Relaxed structures: P-6m2 WN(10-10) on Fm-3m Rb2Te(111)

15 cells of WN(10-10) on 4 of Rb2Te(111), with [1 -2 1 12] along [10-1]; the film is strained by +2.7% and −1.4% in the plane and −0.2% along its normal. The learned potential PET-MAD placed the film on the substrate, for up to three pairs of terminations. DFT then relaxed up to 6 Å on each side of the interface, with the rest of the substrate held and the rest of the film rigid, and the same atoms of each slab alone.

The interface (75 N, 32 Rb, 16 Te and 75 W atoms), relaxed in r2SCAN+rVV10:
198
Lattice="12.0045 0 0 -6.0023 10.3962 0 0 0 44.8" pbc="T T F"
Rb -0.002 3.47 7.123
Rb 6 3.47 7.123
Rb -3.003 8.668 7.123
Rb 2.999 8.668 7.123
Te -0.002 0.005 8.305
Te 6 0.005 8.305
Te -3.003 5.203 8.305
Te 2.999 5.203 8.305
Rb 3.005 1.74 9.572
Rb 9.007 1.74 9.572
Rb 0.004 6.938 9.572
Rb 6.006 6.938 9.572
Rb 0 0 12.007
Rb 6.002 0 12.007
Rb -3.001 5.198 12.007
Rb 3.001 5.198 12.007
Te 3.001 1.733 13.232
Te 9.003 1.733 13.232
Te 0 6.931 13.232
Te 6.002 6.931 13.232
Rb 0 3.465 14.457
Rb 6.002 3.465 14.457
Rb -3.001 8.664 14.457
Rb 3.001 8.664 14.457
Rb 3.001 1.733 16.908
Rb 9.003 1.733 16.908
Rb 0 6.931 16.908
Rb 6.002 6.931 16.908
Te 0 3.465 18.133
Te 6.002 3.465 18.133
Te -3.001 8.664 18.133
Te 3.001 8.664 18.133
Rb 0 0 19.358
Rb 6.002 0 19.358
Rb -3.001 5.198 19.358
Rb 3.001 5.198 19.358
Rb 0.01 3.467 21.863
Rb 6.009 3.476 21.857
Rb -3.018 8.67 21.863
Rb 2.999 8.665 21.856
Te 5.98 0.006 23.004
Te 11.98 0.003 23.04
Te -2.983 5.214 23.015
Te 3.026 5.193 23.034
Rb 0.047 6.935 24.348
Rb 2.996 1.739 24.423
Rb 8.955 1.742 24.363
Rb 6.01 6.932 24.423
N 3.378 0.113 27.229
N 0.587 0.796 27.244
N 9.781 1.491 27.233
N 6.995 2.179 27.228
N 4.177 2.867 27.223
N 1.38 3.559 27.236
N -1.418 4.257 27.237
N 7.773 4.956 27.245
N 4.989 5.653 27.227
N 2.161 6.343 27.234
N -0.623 7.029 27.234
N -3.427 7.728 27.235
N 5.78 8.405 27.232
N 2.977 9.115 27.234
N 0.18 9.795 27.246
W 5.185 1.139 27.945
W 5.982 3.917 27.948
W 3.176 4.603 27.932
W -2.425 5.989 27.943
W -4.425 9.458 27.949
W 4.783 10.149 27.942
W 7.977 0.442 27.962
W 2.374 1.831 27.982
W -0.42 2.53 27.951
W 8.781 3.225 27.964
W 0.38 5.295 27.963
W 6.786 6.684 27.981
W 3.975 7.378 27.952
W 1.181 8.075 27.965
W -1.624 8.769 27.952
N 9.388 0.102 29.602
N 6.576 0.796 29.609
N 3.795 1.487 29.609
N 0.964 2.182 29.618
N 10.187 2.871 29.608
N 7.378 3.565 29.611
N 4.574 4.26 29.593
N 1.788 4.951 29.604
N -1.032 5.647 29.604
N 8.198 6.339 29.614
N 5.366 7.031 29.613
N 2.582 7.724 29.611
N -0.226 8.415 29.61
N -3.022 9.114 29.604
N 6.179 9.801 29.602
W 1.978 0.448 30.378
W 11.178 1.134 30.373
W 8.38 1.834 30.375
W 5.579 2.529 30.372
W 2.78 3.221 30.372
W -0.023 3.917 30.377
W 9.182 4.605 30.378
W 6.377 5.297 30.375
W 3.578 5.99 30.373
W 0.776 6.68 30.377
W -2.022 7.382 30.372
W 7.179 8.07 30.378
W 4.38 8.768 30.37
W 1.578 9.459 30.38
W -1.224 10.147 30.373
N 3.377 0.1 32.027
N 0.576 0.793 32.027
N 9.78 1.486 32.027
N 6.979 2.179 32.027
N 4.178 2.872 32.027
N 1.377 3.565 32.027
N -1.424 4.258 32.027
N 7.779 4.952 32.027
N 4.978 5.645 32.027
N 2.177 6.338 32.027
N -0.624 7.031 32.027
N -3.425 7.724 32.027
N 5.778 8.417 32.027
N 2.977 9.11 32.027
N 0.176 9.803 32.027
W 7.981 0.448 32.845
W 5.179 1.141 32.845
W 2.378 1.834 32.845
W -0.423 2.527 32.845
W 8.781 3.22 32.845
W 5.98 3.913 32.845
W 3.179 4.606 32.845
W 0.378 5.299 32.845
W -2.423 5.992 32.845
W 6.78 6.686 32.845
W 3.979 7.379 32.845
W 1.178 8.072 32.845
W -1.623 8.765 32.845
W -4.424 9.458 32.845
W 4.779 10.151 32.845
N 9.383 0.1 34.471
N 6.582 0.794 34.471
N 3.781 1.487 34.471
N 0.98 2.18 34.471
N 10.183 2.873 34.471
N 7.382 3.566 34.471
N 4.581 4.259 34.471
N 1.78 4.952 34.471
N -1.021 5.645 34.471
N 8.183 6.338 34.471
N 5.381 7.031 34.471
N 2.58 7.724 34.471
N -0.221 8.418 34.471
N -3.022 9.111 34.471
N 6.182 9.804 34.471
W 1.985 0.447 35.315
W 11.188 1.14 35.315
W 8.387 1.833 35.315
W 5.586 2.526 35.315
W 2.785 3.219 35.315
W -0.016 3.912 35.315
W 9.188 4.605 35.315
W 6.387 5.298 35.315
W 3.586 5.991 35.315
W 0.785 6.684 35.315
W -2.016 7.378 35.315
W 7.187 8.071 35.315
W 4.386 8.764 35.315
W 1.585 9.457 35.315
W -1.216 10.15 35.315
N 3.384 0.1 36.958
N 0.583 0.793 36.958
N 9.787 1.486 36.958
N 6.985 2.18 36.958
N 4.184 2.873 36.958
N 1.383 3.566 36.958
N -1.418 4.259 36.958
N 7.786 4.952 36.958
N 4.985 5.645 36.958
N 2.184 6.338 36.958
N -0.617 7.031 36.958
N -3.418 7.724 36.958
N 5.785 8.417 36.958
N 2.984 9.11 36.958
N 0.183 9.803 36.958
W 7.982 0.446 37.663
W 5.181 1.139 37.663
W 2.38 1.832 37.663
W -0.421 2.525 37.663
W 8.782 3.218 37.663
W 5.981 3.911 37.663
W 3.18 4.604 37.663
W 0.379 5.297 37.663
W -2.422 5.99 37.663
W 6.781 6.683 37.663
W 3.98 7.376 37.663
W 1.179 8.069 37.663
W -1.622 8.762 37.663
W -4.423 9.456 37.663
W 4.781 10.149 37.663

The strained slab of P-6m2 WN(10-10) alone (75 N and 75 W atoms), relaxed in r2SCAN+rVV10:
150
Lattice="12.0045 0 0 -6.0023 10.3962 0 0 0 24" pbc="T T F"
N 3.385 0.104 6.783
N 0.584 0.797 6.782
N 9.787 1.49 6.782
N 6.986 2.183 6.782
N 4.185 2.876 6.783
N 1.384 3.569 6.782
N -1.417 4.263 6.782
N 7.787 4.956 6.783
N 4.985 5.649 6.783
N 2.184 6.342 6.782
N -0.617 7.035 6.782
N -3.418 7.728 6.782
N 5.786 8.421 6.783
N 2.985 9.114 6.782
N 0.184 9.807 6.782
W 7.988 0.454 7.487
W 5.187 1.147 7.487
W 2.385 1.84 7.487
W -0.416 2.533 7.487
W 8.788 3.226 7.487
W 5.987 3.919 7.487
W 3.186 4.612 7.486
W 0.385 5.306 7.487
W -2.416 5.999 7.487
W 6.787 6.692 7.487
W 3.986 7.385 7.487
W 1.185 8.078 7.487
W -1.616 8.771 7.487
W -4.417 9.464 7.487
W 4.786 10.157 7.487
N 9.387 0.103 9.139
N 6.586 0.796 9.139
N 3.785 1.489 9.139
N 0.984 2.183 9.139
N 10.187 2.875 9.139
N 7.386 3.569 9.139
N 4.585 4.262 9.139
N 1.784 4.955 9.139
N -1.017 5.648 9.139
N 8.186 6.341 9.139
N 5.385 7.034 9.139
N 2.584 7.727 9.139
N -0.217 8.42 9.139
N -3.018 9.113 9.139
N 6.186 9.806 9.139
W 1.983 0.449 9.906
W 11.186 1.142 9.906
W 8.385 1.835 9.906
W 5.584 2.528 9.906
W 2.783 3.221 9.906
W -0.018 3.914 9.906
W 9.186 4.607 9.906
W 6.385 5.3 9.906
W 3.583 5.994 9.906
W 0.782 6.686 9.906
W -2.019 7.38 9.906
W 7.185 8.073 9.906
W 4.384 8.766 9.906
W 1.583 9.459 9.906
W -1.218 10.152 9.906
N 3.383 0.103 11.559
N 0.582 0.796 11.559
N 9.786 1.489 11.559
N 6.984 2.182 11.559
N 4.183 2.875 11.559
N 1.382 3.568 11.559
N -1.419 4.261 11.559
N 7.785 4.955 11.559
N 4.984 5.648 11.559
N 2.183 6.341 11.559
N -0.618 7.034 11.559
N -3.42 7.727 11.559
N 5.784 8.42 11.559
N 2.983 9.113 11.559
N 0.182 9.806 11.559
W 7.986 0.451 12.377
W 5.185 1.144 12.377
W 2.384 1.837 12.377
W -0.417 2.53 12.377
W 8.787 3.223 12.377
W 5.986 3.916 12.377
W 3.185 4.609 12.377
W 0.384 5.302 12.377
W -2.417 5.995 12.377
W 6.786 6.689 12.377
W 3.985 7.382 12.377
W 1.184 8.075 12.377
W -1.617 8.768 12.377
W -4.418 9.461 12.377
W 4.785 10.154 12.377
N 9.389 0.103 14.003
N 6.588 0.797 14.003
N 3.787 1.49 14.003
N 0.986 2.183 14.003
N 10.189 2.876 14.003
N 7.388 3.569 14.003
N 4.587 4.262 14.003
N 1.786 4.955 14.003
N -1.015 5.648 14.003
N 8.188 6.341 14.003
N 5.387 7.034 14.003
N 2.586 7.727 14.003
N -0.215 8.421 14.003
N -3.016 9.114 14.003
N 6.188 9.807 14.003
W 1.991 0.45 14.846
W 11.194 1.143 14.846
W 8.393 1.836 14.846
W 5.592 2.529 14.846
W 2.791 3.222 14.846
W -0.01 3.915 14.846
W 9.194 4.608 14.846
W 6.393 5.301 14.846
W 3.592 5.994 14.846
W 0.79 6.687 14.846
W -2.011 7.38 14.846
W 7.193 8.074 14.846
W 4.392 8.767 14.846
W 1.591 9.46 14.846
W -1.21 10.153 14.846
N 3.39 0.103 16.489
N 0.589 0.796 16.489
N 9.792 1.49 16.489
N 6.991 2.183 16.489
N 4.19 2.876 16.489
N 1.389 3.569 16.489
N -1.412 4.262 16.489
N 7.792 4.955 16.489
N 4.991 5.648 16.489
N 2.189 6.341 16.489
N -0.612 7.034 16.489
N -3.413 7.727 16.489
N 5.791 8.42 16.489
N 2.99 9.113 16.489
N 0.189 9.806 16.489
W 7.988 0.449 17.195
W 5.187 1.142 17.195
W 2.385 1.835 17.195
W -0.416 2.528 17.195
W 8.788 3.221 17.195
W 5.987 3.914 17.195
W 3.186 4.607 17.195
W 0.385 5.3 17.195
W -2.416 5.993 17.195
W 6.787 6.686 17.195
W 3.986 7.379 17.195
W 1.185 8.072 17.195
W -1.616 8.765 17.195
W -4.417 9.459 17.195
W 4.786 10.152 17.195
